Relaxed structures from a DFT study of the I2 stacking fault on (0001) in a random hcp Ru0.667Rh0.333 alloy

They can include metastable forms and reference structures, such as a clean host or a free molecule. Learned potentials proposed many of the starting structures, and made any amorphous part.

The alloy (Rh24Ru48), relaxed in r2SCAN:
72
Lattice="8.117 -4.6863 0 0 9.3727 0 -1.3528 -0.7811 12.9194" pbc="T T T"
Ru 6.784 -2.375 1.107
Ru 4.065 -2.338 1.068
Ru -0.042 0.028 1.102
Rh 2.701 0.02 1.081
Rh 5.399 0.009 1.064
Ru 1.356 2.34 1.094
Ru 4.06 2.374 1.086
Ru 6.724 2.402 1.064
Rh 0.029 4.657 1.073
Ru 2.708 4.663 1.086
Ru 5.415 4.691 1.068
Rh 1.351 7.033 1.098
Ru 6.774 -3.903 3.246
Ru 2.698 -1.562 3.236
Rh 5.409 -1.562 3.233
Rh 6.774 0.79 3.23
Ru 0.003 3.119 3.24
Ru 2.694 3.12 3.234
Rh 5.41 3.13 3.218
Ru 1.351 5.462 3.235
Rh 4.043 5.47 3.223
Ru 0.006 7.819 3.22
Ru 1.353 0.781 3.251
Ru 4.042 0.779 3.263
Ru 4.06 -2.328 5.393
Ru 6.765 -2.336 5.369
Ru 0.003 0.021 5.356
Ru 2.701 -0.003 5.355
Ru 5.413 -0.003 5.368
Ru 1.35 2.33 5.357
Ru 4.046 2.335 5.367
Rh 6.759 2.339 5.38
Ru -0.004 4.675 5.352
Rh 2.699 4.672 5.38
Rh 5.414 4.703 5.395
Rh 1.357 7.03 5.369
Ru 6.766 -3.897 7.528
Ru 2.71 -1.567 7.501
Ru 5.402 -1.578 7.483
Ru 1.355 0.778 7.483
Rh 4.052 0.78 7.49
Rh 6.772 0.78 7.503
Rh 0.003 3.121 7.494
Ru 2.716 3.124 7.51
Ru 5.402 3.142 7.542
Ru 1.37 5.46 7.544
Ru 4.055 5.466 7.52
Rh 0.005 7.827 7.525
Rh 4.054 -2.354 9.646
Ru 6.77 -2.345 9.644
Ru -0.007 0 9.645
Rh 2.7 -0.004 9.646
Ru 4.066 2.352 9.644
Ru 0.002 4.684 9.643
Ru 2.715 4.679 9.625
Ru 5.413 4.692 9.627
Ru 1.343 7.026 9.65
Rh 5.429 0.006 9.653
Rh 1.352 2.346 9.653
Ru 6.775 2.344 9.664
Ru 6.791 -3.924 11.782
Ru 2.667 -1.563 11.817
Rh 5.421 -1.588 11.81
Ru 1.345 0.77 11.805
Ru 4.04 0.805 11.811
Rh 6.751 0.798 11.804
Ru 0.033 3.101 11.806
Ru 2.719 3.087 11.789
Ru 5.418 3.113 11.797
Rh 4.068 5.432 11.808
Rh 1.368 5.458 11.793
Ru -0.008 7.855 11.755

The alloy (Rh24Ru48), relaxed in r2SCAN:
72
Lattice="8.117 -4.6863 0 0 9.3727 0 0 -1.5621 12.9191" pbc="T T T"
Ru 6.777 -3.929 1.008
Rh 2.699 -1.56 1.034
Ru 1.299 0.81 1.017
Rh 4.051 0.807 1.029
Rh 6.751 0.784 1.047
Ru 0.019 3.091 0.998
Ru 2.698 3.121 1.018
Ru 5.417 3.144 0.984
Ru 8.111 3.179 1.035
Rh 1.375 5.445 1.048
Ru 4.09 5.431 1.035
Ru 5.397 -1.594 1.054
Ru 4.052 -2.322 3.23
Rh 6.763 -2.337 3.242
Ru 0.06 0.008 3.23
Ru 5.37 -0.02 3.248
Ru 1.379 2.33 3.237
Rh 6.753 2.344 3.205
Rh 0.025 4.675 3.228
Ru 2.708 4.682 3.221
Rh 5.384 4.701 3.209
Ru 1.372 7.063 3.24
Ru 2.7 0.005 3.279
Ru 4.041 2.316 3.252
Ru 5.416 -3.118 5.401
Ru 1.352 -0.768 5.377
Ru 4.061 -0.785 5.38
Ru 6.763 -0.782 5.375
Ru 0.002 1.567 5.393
Ru 2.705 1.561 5.384
Ru 5.409 1.555 5.382
Rh 8.112 1.559 5.378
Ru 1.343 3.891 5.376
Rh 4.06 3.891 5.384
Rh 6.769 3.919 5.399
Rh 2.703 6.246 5.385
Ru 8.114 -4.684 7.536
Ru 4.062 -2.355 7.503
Ru 6.754 -2.362 7.502
Ru 2.702 -0.004 7.488
Rh 5.402 0.003 7.497
Rh 1.357 2.338 7.509
Ru 4.071 2.339 7.525
Rh 0.006 4.691 7.523
Ru 2.722 4.68 7.543
Ru 5.412 4.682 7.529
Rh 1.355 7.043 7.549
Ru 6.753 2.36 7.551
Rh 5.406 -3.141 9.64
Ru 4.062 3.898 9.632
Ru 1.341 -0.78 9.677
Rh 4.045 -0.785 9.659
Rh 6.781 -0.773 9.653
Ru 0.003 1.553 9.656
Rh 2.706 1.567 9.67
Ru 5.418 1.577 9.678
Ru 1.357 3.914 9.66
Ru 6.77 3.909 9.658
Ru 2.698 6.246 9.66
Ru 0.006 6.261 9.678
Ru 4.054 -2.33 11.796
Rh 6.76 -2.341 11.816
Ru 0.003 -0.002 11.786
Ru 2.702 -0.006 11.8
Ru 5.399 0.004 11.794
Rh 8.114 0.014 11.799
Ru 1.357 2.331 11.795
Ru 4.052 2.334 11.797
Ru 6.772 2.349 11.786
Rh 2.711 4.683 11.779
Rh 5.41 4.676 11.803
Ru 1.356 7.044 11.794

The alloy (Rh24Ru48), relaxed in r2SCAN:
72
Lattice="8.117 -4.6863 0 0 9.3727 0 1.3528 -0.7811 12.9162" pbc="T T T"
Ru 6.765 -3.902 1.016
Ru 5.408 -1.581 1.026
Ru 8.118 -1.571 1.023
Ru 1.341 0.789 1.026
Rh 4.059 0.787 1.031
Rh 6.762 0.788 1.037
Ru 2.7 3.114 1.006
Ru 5.418 3.135 1.014
Ru 8.115 3.143 1.019
Rh 1.354 5.455 1.041
Ru 4.07 5.461 1.048
Rh 2.7 7.804 1.025
Ru 4.011 3.892 3.146
Ru 8.16 -3.121 3.164
Ru 1.375 -0.761 3.158
Ru 4.044 -0.757 3.192
Rh 6.762 -0.791 3.188
Ru 2.698 1.553 3.183
Ru 5.358 1.584 3.2
Rh 8.133 1.582 3.201
Ru 1.372 3.877 3.176
Rh 6.774 3.891 3.173
Ru 2.725 6.214 3.186
Rh 5.4 6.245 3.176
Rh 8.13 -4.666 5.382
Rh 4.064 -2.33 5.373
Ru 6.794 -2.309 5.404
Ru 5.39 0.006 5.377
Ru 8.121 -0.031 5.398
Ru 2.723 0.055 5.394
Ru 4.068 2.325 5.384
Ru 6.739 2.307 5.385
Ru 1.346 2.365 5.382
Ru 2.69 4.671 5.354
Rh 5.402 4.662 5.396
Rh 1.336 7.03 5.365
Rh 2.709 -1.553 7.545
Ru 5.415 -1.57 7.531
Ru 8.104 -1.574 7.525
Ru 1.348 0.78 7.547
Ru 4.056 0.781 7.521
Rh 6.757 0.786 7.52
Rh 2.709 3.118 7.541
Ru 5.42 3.125 7.534
Rh 1.361 5.472 7.528
Ru 4.073 5.461 7.548
Ru 6.763 5.466 7.532
Ru 8.109 3.14 7.561
Ru 5.414 4.675 9.643
Ru 8.126 -4.691 9.656
Rh 6.756 -2.361 9.652
Ru 2.693 0.003 9.683
Rh 5.399 -0.008 9.673
Rh 8.138 0.004 9.673
Ru 1.355 2.328 9.669
Rh 4.069 2.347 9.68
Ru 6.777 2.366 9.69
Ru 2.717 4.695 9.668
Ru 1.355 7.045 9.678
Ru 4.051 7.022 9.674
Rh 8.113 -1.56 11.821
Ru 2.708 -1.545 11.798
Ru 5.402 -1.547 11.811
Ru 1.357 0.776 11.809
Ru 4.051 0.775 11.83
Ru 6.746 0.799 11.796
Ru 2.706 3.107 11.806
Ru 5.412 3.111 11.826
Ru 8.127 3.134 11.818
Rh 6.769 5.447 11.808
Rh 1.353 5.487 11.798
Rh 4.069 5.46 11.783

The alloy (Rh24Ru48), relaxed in r2SCAN:
72
Lattice="8.117 -4.6863 0 0 9.3727 0 -1.3528 0.7811 12.916" pbc="T T T"
Ru 6.771 -3.901 1.026
Ru 5.41 -1.585 1.034
Ru 1.342 0.789 1.048
Rh 4.056 0.79 1.049
Rh 6.758 0.794 1.045
Ru 0.008 3.105 1.045
Ru 2.703 3.113 1.048
Ru 5.418 3.14 1.023
Rh 1.357 5.447 1.047
Ru 0 7.837 1.027
Rh 2.702 7.802 1.043
Ru 4.071 5.452 1.06
Ru 1.361 -0.773 3.159
Ru 4.053 -0.786 3.179
Rh 6.764 -0.777 3.176
Ru 0.012 1.555 3.17
Ru 2.705 1.555 3.182
Ru 5.397 1.567 3.19
Ru 1.359 3.9 3.172
Ru 4.054 3.895 3.162
Rh 6.766 3.908 3.17
Ru 2.705 6.239 3.18
Rh 5.405 6.247 3.174
Rh 0.018 6.255 3.2
Rh 6.769 -3.88 5.348
Rh 2.718 -1.542 5.324
Ru 5.439 -1.501 5.338
Ru 1.388 0.832 5.323
Ru 4.078 0.784 5.303
Ru 6.73 0.773 5.343
Ru 0.032 3.111 5.31
Ru 2.691 3.12 5.297
Ru 5.388 3.09 5.302
Ru 1.356 5.429 5.326
Rh 0.01 7.798 5.348
Rh 4.035 5.44 5.352
Ru 5.391 -0.053 7.512
Rh 0.007 0.012 7.541
Ru 2.691 -0.009 7.532
Ru 1.334 2.322 7.51
Rh 4.037 2.365 7.5
Rh 6.766 2.354 7.518
Rh -0.004 4.679 7.531
Ru 2.72 4.715 7.54
Ru 4.068 7.022 7.536
Ru 6.739 -2.34 7.558
Ru 5.391 4.71 7.58
Ru 1.389 7.018 7.555
Ru 5.415 -3.127 9.682
Rh 4.052 -0.79 9.67
Ru 6.759 -0.781 9.697
Ru -0.009 1.57 9.688
Rh 2.696 1.559 9.683
Rh 5.426 1.571 9.673
Rh 1.357 3.905 9.69
Ru 4.064 3.922 9.704
Ru 6.765 3.915 9.696
Ru 2.708 6.237 9.667
Ru 0.001 6.259 9.674
Ru 1.347 8.584 9.691
Ru 6.771 -2.348 11.809
Ru 0.002 0.021 11.803
Ru 2.693 0.02 11.822
Rh 5.411 0.005 11.842
Ru 1.345 2.337 11.838
Ru 4.037 2.357 11.811
Rh 6.763 2.361 11.818
Ru 0.004 4.667 11.814
Ru 2.701 4.669 11.834
Ru 5.42 4.692 11.823
Rh 1.362 7.02 11.797
Rh 4.059 7.011 11.823

The alloy (Rh24Ru48), relaxed in r2SCAN:
72
Lattice="8.117 -4.6863 0 0 9.3727 0 0 1.5621 12.9156" pbc="T T T"
Ru 5.411 -1.578 1.047
Ru 1.347 0.791 1.048
Ru 5.409 3.132 1.034
Ru 6.77 5.479 1.037
Ru -0.001 7.833 1.033
Rh 4.052 0.794 1.063
Rh 6.75 0.792 1.06
Ru 0.002 3.112 1.056
Ru 2.699 3.113 1.051
Rh 1.352 5.446 1.062
Ru 4.072 5.452 1.068
Rh 2.71 7.811 1.067
Ru 4.054 -0.778 3.208
Rh 6.768 -0.783 3.192
Ru 0.023 1.561 3.179
Ru 2.702 1.56 3.21
Ru 5.39 1.564 3.226
Ru 1.366 3.892 3.208
Ru 4.051 3.886 3.177
Rh 6.756 3.905 3.159
Ru 2.697 6.238 3.185
Rh 0.015 6.253 3.198
Rh 5.399 6.251 3.178
Ru 1.357 8.604 3.179
Ru 5.417 -1.547 5.335
Ru 1.36 0.8 5.316
Ru 4.051 0.778 5.326
Ru 6.768 0.777 5.328
Ru 0 3.129 5.318
Ru 2.706 3.114 5.316
Ru 5.407 3.121 5.328
Rh 8.112 3.121 5.338
Ru 1.346 5.456 5.32
Rh 4.057 5.452 5.327
Rh 6.773 5.479 5.333
Rh 2.708 7.807 5.319
Ru 6.745 -0.803 7.446
Ru 8.106 -3.124 7.481
Ru 4.083 -0.797 7.479
Ru 2.699 1.566 7.459
Rh 5.403 1.561 7.463
Rh 1.353 3.881 7.48
Ru 4.069 3.908 7.452
Ru 6.727 3.951 7.496
Rh 0.018 6.233 7.493
Ru 2.742 6.249 7.494
Ru 5.399 6.262 7.495
Rh 1.36 8.62 7.495
Ru 6.797 -2.367 9.679
Ru 2.694 -0.001 9.702
Rh 5.402 -0.035 9.653
Ru 1.313 2.31 9.697
Rh 4.029 2.355 9.679
Rh 6.783 2.384 9.662
Ru 0.002 4.67 9.702
Rh 2.701 4.708 9.686
Ru 5.443 4.708 9.707
Ru 1.398 7.012 9.671
Ru 4.044 7.012 9.657
Ru 0.002 9.414 9.684
Rh 5.409 -1.574 11.834
Ru 1.359 0.793 11.837
Ru 4.056 0.8 11.831
Rh 6.762 0.785 11.832
Ru 0.01 3.122 11.838
Ru 2.704 3.122 11.848
Ru 5.394 3.131 11.816
Ru 1.355 5.452 11.83
Ru 6.769 5.48 11.843
Rh -0.001 7.823 11.821
Rh 2.707 7.808 11.819
Ru 4.051 5.455 11.857

The alloy (Rh24Ru48), relaxed in r2SCAN:
72
Lattice="8.117 -4.6863 0 0 9.3727 0 1.3528 0.7811 12.9194" pbc="T T T"
Ru 5.412 -1.573 1.049
Ru 8.119 -1.565 1.069
Ru 1.349 0.793 1.071
Rh 4.056 0.786 1.073
Rh 6.759 0.788 1.063
Ru 2.705 3.115 1.075
Ru 5.413 3.132 1.06
Ru 8.113 3.141 1.061
Rh 1.358 5.457 1.058
Ru 4.067 5.463 1.082
Ru 6.763 5.475 1.056
Rh 2.707 7.804 1.066
Ru 8.137 -3.12 3.192
Ru 4.053 -0.776 3.218
Rh 6.765 -0.781 3.205
Ru 2.708 1.559 3.202
Ru 5.394 1.563 3.233
Rh 8.129 1.565 3.207
Ru 1.363 3.895 3.216
Ru 4.048 3.9 3.181
Rh 6.759 3.91 3.177
Ru 2.704 6.239 3.207
Rh 5.394 6.256 3.188
Ru 1.365 8.606 3.188
Ru 8.116 -1.555 5.334
Ru 1.357 0.808 5.332
Ru 4.051 0.779 5.331
Ru 6.766 0.775 5.346
Ru 2.705 3.105 5.33
Ru 5.397 3.113 5.33
Rh 8.111 3.118 5.343
Ru 1.348 5.453 5.325
Rh 2.71 7.81 5.323
Ru 5.418 -1.544 5.367
Rh 4.054 5.445 5.352
Rh 6.772 5.483 5.355
Ru 2.71 1.56 7.447
Ru 8.117 -3.119 7.481
Ru 4.061 -0.787 7.475
Ru 6.757 -0.793 7.461
Rh 5.401 1.56 7.469
Rh 8.122 1.566 7.478
Rh 1.356 3.897 7.474
Ru 4.059 3.9 7.468
Ru 6.756 3.918 7.489
Ru 2.724 6.243 7.498
Ru 5.405 6.24 7.476
Rh 1.354 8.603 7.485
Rh 5.408 -1.573 9.631
Ru 8.118 -1.586 9.607
Ru 1.322 0.773 9.641
Rh 4.029 0.762 9.629
Ru 5.443 3.181 9.621
Ru 1.389 5.481 9.617
Ru 4.06 5.461 9.616
Ru 6.771 5.453 9.594
Ru 2.682 7.792 9.598
Rh 6.779 0.78 9.656
Rh 2.708 3.139 9.65
Ru 8.098 3.146 9.662
Rh 6.778 -2.354 11.831
Ru 5.418 0.036 11.841
Rh 8.123 -0.016 11.822
Ru 6.725 2.388 11.812
Ru 2.717 4.642 11.846
Ru 5.407 4.651 11.844
Ru 8.137 4.683 11.845
Rh 1.35 7.049 11.805
Rh 4.057 7.018 11.806
Ru 2.695 0.043 11.852
Ru 1.379 2.312 11.857
Ru 4.054 2.351 11.854

The alloy (Rh24Ru48), relaxed in r2SCAN:
72
Lattice="8.1174 -4.6866 0 0 9.3732 0 -1.3529 -0.7811 12.9144" pbc="T T T"
Rh 4.046 -2.339 1.068
Rh 6.783 -2.333 1.078
Ru 0.016 -0.011 1.095
Ru 2.698 0.027 1.078
Ru 5.415 0.014 1.136
Rh 4.05 2.328 1.057
Ru 6.825 2.308 1.083
Ru 1.33 2.35 1.06
Ru 0.023 4.709 1.102
Ru 2.676 4.698 1.106
Rh 5.417 4.671 1.07
Ru 1.321 7.008 1.067
Ru 6.755 -3.898 3.25
Rh 2.712 -1.567 3.229
Ru 5.423 -1.567 3.244
Rh 1.347 0.78 3.21
Ru 4.067 0.774 3.236
Ru 6.772 0.779 3.224
Ru -0.002 3.131 3.24
Rh 2.71 3.125 3.245
Rh 5.414 3.124 3.25
Ru 1.352 5.474 3.24
Ru 4.071 5.476 3.228
Ru -0.016 7.803 3.238
Rh 4.068 -2.355 5.373
Ru 6.769 -2.346 5.355
Rh -0.017 0.002 5.364
Rh 2.714 0.012 5.375
Ru 5.414 0.006 5.367
Ru 4.064 2.341 5.394
Ru 6.748 2.34 5.372
Ru 1.355 2.354 5.372
Rh 0 4.691 5.353
Ru 2.717 4.688 5.378
Ru 5.407 4.671 5.385
Ru 1.344 7.025 5.356
Ru 6.743 -3.902 7.527
Rh 2.723 -1.575 7.525
Ru 5.421 -1.563 7.502
Rh 1.356 0.783 7.514
Ru 4.072 0.789 7.507
Ru 6.75 0.785 7.486
Rh -0.012 3.133 7.5
Ru 2.72 3.14 7.481
Ru 5.4 3.124 7.521
Ru 1.36 5.465 7.497
Ru 4.068 5.464 7.507
Rh -0.015 7.797 7.521
Ru 6.758 -2.354 9.644
Ru 4.068 -2.349 9.643
Ru -0.005 -0.006 9.646
Ru 2.704 -0.011 9.638
Rh 5.399 -0.008 9.63
Ru 4.055 2.34 9.626
Rh -0.01 4.696 9.64
Rh 2.715 4.699 9.641
Ru 5.411 4.683 9.634
Ru 1.35 7.041 9.645
Rh 1.36 2.34 9.662
Ru 6.755 2.35 9.652
Ru 6.759 -3.929 11.78
Rh 2.694 -1.581 11.786
Rh 5.427 -1.581 11.797
Rh 1.324 0.778 11.807
Rh 4.068 0.815 11.804
Ru 6.8 0.82 11.827
Ru 0.006 3.132 11.808
Ru 5.424 3.142 11.77
Ru 2.718 3.168 11.786
Ru 1.324 5.448 11.803
Ru 4.071 5.435 11.782
Ru -0.026 7.791 11.775

The alloy (Rh24Ru48), relaxed in r2SCAN:
72
Lattice="8.1174 -4.6866 0 0 9.3732 0 0 -1.5622 12.9146" pbc="T T T"
Rh 6.785 -3.926 1.03
Ru 2.669 -1.57 1.004
Rh 5.401 -1.559 1.042
Ru 1.373 0.755 1.03
Ru 6.781 0.787 1.045
Rh 0.038 3.124 1.038
Ru 2.708 3.141 1.021
Rh 5.396 3.129 1.033
Ru 4.025 5.45 1.017
Ru 1.359 5.496 1.013
Ru 0.045 7.798 1.007
Ru 4.05 0.772 1.055
Ru 8.093 -4.659 3.241
Rh 4.061 -2.371 3.214
Rh 2.694 0.014 3.201
Ru 5.446 0.01 3.237
Ru 8.099 0.004 3.228
Rh 4.042 2.345 3.244
Rh 6.785 2.34 3.238
Ru 1.317 2.361 3.245
Ru 2.693 4.691 3.23
Ru 5.428 4.705 3.234
Ru 1.353 6.995 3.24
Ru 6.791 -2.347 3.265
Rh 5.416 -3.131 5.377
Rh 1.341 -0.785 5.372
Rh 4.061 -0.77 5.378
Ru 6.766 -0.777 5.388
Ru 0.011 1.558 5.38
Ru 2.705 1.57 5.384
Ru 5.414 1.563 5.407
Ru 8.106 1.559 5.385
Rh 1.355 3.91 5.378
Ru 4.071 3.91 5.385
Ru 6.756 3.894 5.398
Ru 2.7 6.252 5.381
Ru 8.093 -4.692 7.529
Rh 4.069 -2.355 7.539
Ru 6.773 -2.346 7.514
Rh 2.704 0.002 7.535
Ru 5.42 0.006 7.516
Ru 8.106 0.005 7.499
Ru 6.756 2.345 7.518
Rh 1.343 2.353 7.517
Ru 4.069 2.359 7.493
Ru 2.714 4.685 7.502
Ru 5.42 4.679 7.518
Rh 1.337 7.016 7.538
Ru 5.42 -3.132 9.644
Ru 4.059 -0.79 9.644
Rh 6.755 -0.786 9.622
Ru 5.414 1.568 9.642
Rh 4.071 3.92 9.65
Ru 8.112 -3.143 9.654
Ru 1.343 -0.787 9.67
Rh 2.718 1.554 9.674
Ru 8.104 1.571 9.675
Rh 1.343 3.926 9.664
Ru 6.769 3.898 9.658
Ru 2.7 6.263 9.674
Ru 8.109 -4.696 11.769
Rh 4.058 -2.358 11.785
Rh 6.78 -2.348 11.794
Rh 2.695 0.005 11.808
Rh 5.417 0.008 11.791
Ru 8.116 0.001 11.813
Ru 6.765 2.35 11.767
Ru 1.367 2.354 11.786
Ru 4.059 2.361 11.809
Ru 2.706 4.687 11.803
Ru 5.424 4.672 11.787
Ru 1.336 7.024 11.786

The alloy (Rh24Ru48), relaxed in r2SCAN:
72
Lattice="8.1174 -4.6866 0 0 9.3732 0 1.3529 -0.7811 12.9138" pbc="T T T"
Ru 2.691 -1.553 1.026
Rh 5.405 -1.555 1.035
Rh 8.135 -1.565 1.035
Ru 1.359 0.768 1.029
Ru 4.052 0.786 1.038
Ru 6.764 0.785 1.031
Ru 2.706 3.133 1.019
Rh 5.405 3.123 1.029
Ru 8.117 3.121 1.015
Ru 1.359 5.467 1.021
Ru 4.053 5.474 1.023
Rh 6.77 5.46 1.019
Ru 1.331 8.559 3.147
Ru 5.391 -3.107 3.196
Ru 8.143 -3.11 3.206
Rh 4.06 -0.801 3.171
Ru 6.795 -0.759 3.174
Ru 5.419 1.53 3.179
Rh 2.697 1.577 3.177
Ru 8.145 1.552 3.162
Ru 1.315 3.91 3.163
Rh 4.054 3.921 3.188
Rh 6.787 3.906 3.198
Ru 2.69 6.279 3.172
Rh 6.786 -2.368 5.373
Rh 2.679 -0.005 5.373
Rh 5.434 0.028 5.35
Ru 8.118 0.018 5.389
Ru 1.329 2.331 5.383
Ru 4.103 2.353 5.376
Ru 6.77 2.355 5.417
Rh 2.689 4.693 5.364
Ru 5.42 4.687 5.412
Ru 8.108 4.676 5.399
Ru 1.317 7.017 5.382
Ru 4.06 6.969 5.37
Rh 5.416 -1.57 7.546
Ru 8.131 -1.563 7.531
Ru 1.341 0.78 7.54
Rh 4.057 0.79 7.531
Ru 6.772 0.776 7.529
Rh 2.704 3.132 7.525
Ru 5.416 3.136 7.519
Ru 8.112 3.125 7.547
Ru 1.347 5.473 7.529
Ru 4.06 5.468 7.521
Ru 6.773 5.461 7.541
Rh 2.694 7.803 7.533
Rh 8.113 -0.005 9.645
Ru 8.126 -4.69 9.658
Ru 4.053 -2.332 9.685
Ru 6.773 -2.348 9.652
Ru 2.704 -0.009 9.684
Ru 5.401 -0.013 9.65
Ru 1.352 2.325 9.67
Rh 4.07 2.33 9.688
Ru 6.77 2.349 9.65
Rh 2.7 4.702 9.677
Rh 5.42 4.703 9.67
Ru 1.348 7.04 9.674
Rh 5.406 -1.575 11.795
Rh 8.136 -1.569 11.791
Ru 1.346 0.761 11.785
Rh 4.044 0.788 11.824
Rh 6.765 0.792 11.794
Ru 2.721 3.143 11.809
Ru 8.118 3.137 11.771
Ru 5.412 3.151 11.815
Ru 6.777 5.449 11.803
Ru 1.362 5.475 11.845
Ru 4.053 5.471 11.84
Ru 2.684 7.803 11.801

The alloy (Rh24Ru48), relaxed in r2SCAN:
72
Lattice="8.1174 -4.6866 0 0 9.3732 0 -1.3529 0.7811 12.9146" pbc="T T T"
Ru 1.356 0.762 1.046
Rh 0.027 3.123 1.045
Ru 2.704 3.127 1.024
Rh 5.407 3.122 1.028
Ru 4.052 5.477 1.032
Rh 6.769 5.463 1.022
Ru 0.012 7.801 1.033
Ru 2.692 7.816 1.037
Rh 5.4 -1.552 1.052
Ru 4.047 0.781 1.054
Ru 6.77 0.788 1.057
Ru 1.358 5.469 1.053
Ru 5.42 -3.121 3.176
Rh 4.061 -0.787 3.177
Ru 6.781 -0.786 3.183
Ru -0.012 1.568 3.199
Rh 2.699 1.568 3.166
Ru 5.415 1.557 3.171
Ru 1.349 3.909 3.166
Rh 4.052 3.911 3.184
Rh 6.772 3.903 3.185
Ru 0.004 6.247 3.154
Ru 2.702 6.263 3.165
Ru 1.348 8.579 3.168
Rh 1.329 0.779 5.312
Rh 4.081 0.805 5.347
Ru 6.769 0.799 5.285
Ru 0.006 3.124 5.303
Rh 1.358 5.466 5.309
Ru 4.061 5.464 5.317
Ru 6.754 5.469 5.304
Ru -0.012 7.786 5.342
Ru 2.665 7.779 5.333
Rh 5.429 -1.578 5.358
Ru 5.431 3.118 5.35
Ru 2.724 3.167 5.367
Ru 6.739 -2.351 7.544
Rh 2.743 -0.024 7.547
Ru 5.425 -0.017 7.55
Ru 6.734 2.339 7.506
Rh 1.365 2.364 7.522
Ru 4.067 2.371 7.519
Rh -0.03 4.698 7.515
Ru 2.764 4.688 7.522
Ru 4.051 7.012 7.529
Ru 1.37 7.058 7.512
Rh -0.039 9.354 7.535
Ru 5.389 4.693 7.563
Ru 5.418 -3.123 9.685
Ru 1.347 -0.77 9.675
Ru 4.07 -0.783 9.681
Ru 6.768 -0.792 9.674
Ru 0.001 1.551 9.693
Ru 2.693 1.554 9.675
Rh 5.402 1.556 9.667
Rh 1.357 3.895 9.682
Ru 4.06 3.908 9.682
Ru 6.762 3.906 9.695
Rh -0.002 6.262 9.694
Rh 2.706 6.261 9.689
Ru 6.765 -2.36 11.794
Rh 2.698 -0.016 11.809
Rh 5.432 -0.013 11.815
Rh 1.337 2.349 11.834
Ru 6.779 2.347 11.845
Rh 4.056 2.351 11.812
Ru 0.012 4.709 11.823
Ru 2.699 4.71 11.833
Ru 5.418 4.695 11.784
Ru 1.343 7.034 11.85
Ru 4.064 7.013 11.799
Ru -0.02 9.362 11.815

The alloy (Rh24Ru48), relaxed in r2SCAN:
72
Lattice="8.1174 -4.6866 0 0 9.3732 0 0 1.5622 12.9141" pbc="T T T"
Ru 2.705 3.134 1.026
Rh 5.4 3.121 1.047
Ru 4.046 5.475 1.046
Rh 6.768 5.462 1.039
Ru 0.007 7.797 1.03
Ru 2.691 7.812 1.046
Rh 5.403 -1.551 1.064
Ru 1.356 0.768 1.057
Ru 4.052 0.785 1.065
Ru 6.774 0.791 1.08
Rh 0.026 3.13 1.065
Ru 1.357 5.473 1.058
Ru 8.104 -3.119 3.204
Rh 4.053 -0.79 3.178
Ru 6.781 -0.788 3.204
Ru 5.425 1.548 3.193
Rh 2.695 1.571 3.162
Ru 1.349 3.914 3.195
Rh 4.054 3.914 3.203
Rh 6.782 3.902 3.206
Ru 0.008 6.242 3.181
Ru 5.417 6.247 3.207
Ru 2.701 6.259 3.176
Ru 1.343 8.57 3.178
Rh 5.416 -1.565 5.326
Rh 1.344 0.774 5.318
Rh 4.056 0.786 5.338
Ru 6.773 0.779 5.308
Ru 0.011 3.122 5.317
Ru 2.709 3.13 5.32
Ru 5.416 3.127 5.333
Ru 8.106 3.116 5.325
Rh 1.356 5.47 5.323
Ru 4.057 5.465 5.327
Ru 6.761 5.457 5.33
Ru 2.698 7.81 5.326
Ru 2.729 6.245 7.446
Ru 8.058 -3.114 7.479
Rh 4.07 -0.792 7.502
Ru 6.772 -0.767 7.482
Rh 2.707 1.599 7.497
Ru 5.437 1.582 7.462
Ru 8.079 1.555 7.46
Rh 1.327 3.92 7.492
Ru 4.088 3.91 7.459
Ru 6.748 3.907 7.456
Ru 5.419 6.197 7.471
Rh 1.336 8.568 7.485
Ru 4.057 2.323 9.642
Rh 6.753 2.339 9.644
Ru 6.796 -2.354 9.682
Ru 2.695 0.028 9.704
Ru 5.427 -0.004 9.684
Ru 8.101 -0.033 9.686
Ru 1.329 2.31 9.695
Rh 2.715 4.68 9.668
Ru 5.431 4.705 9.675
Rh 1.352 7.042 9.683
Rh 4.075 7.046 9.685
Ru 0.004 9.415 9.705
Ru 5.419 -1.572 11.839
Ru 8.116 -1.568 11.818
Ru 1.339 0.774 11.84
Rh 4.055 0.77 11.824
Rh 6.781 0.776 11.819
Rh 2.695 3.131 11.835
Rh 5.416 3.133 11.828
Ru 1.363 5.488 11.835
Ru 4.06 5.482 11.833
Ru 6.763 5.473 11.81
Ru 2.699 7.814 11.843
Ru 0.012 7.81 11.861
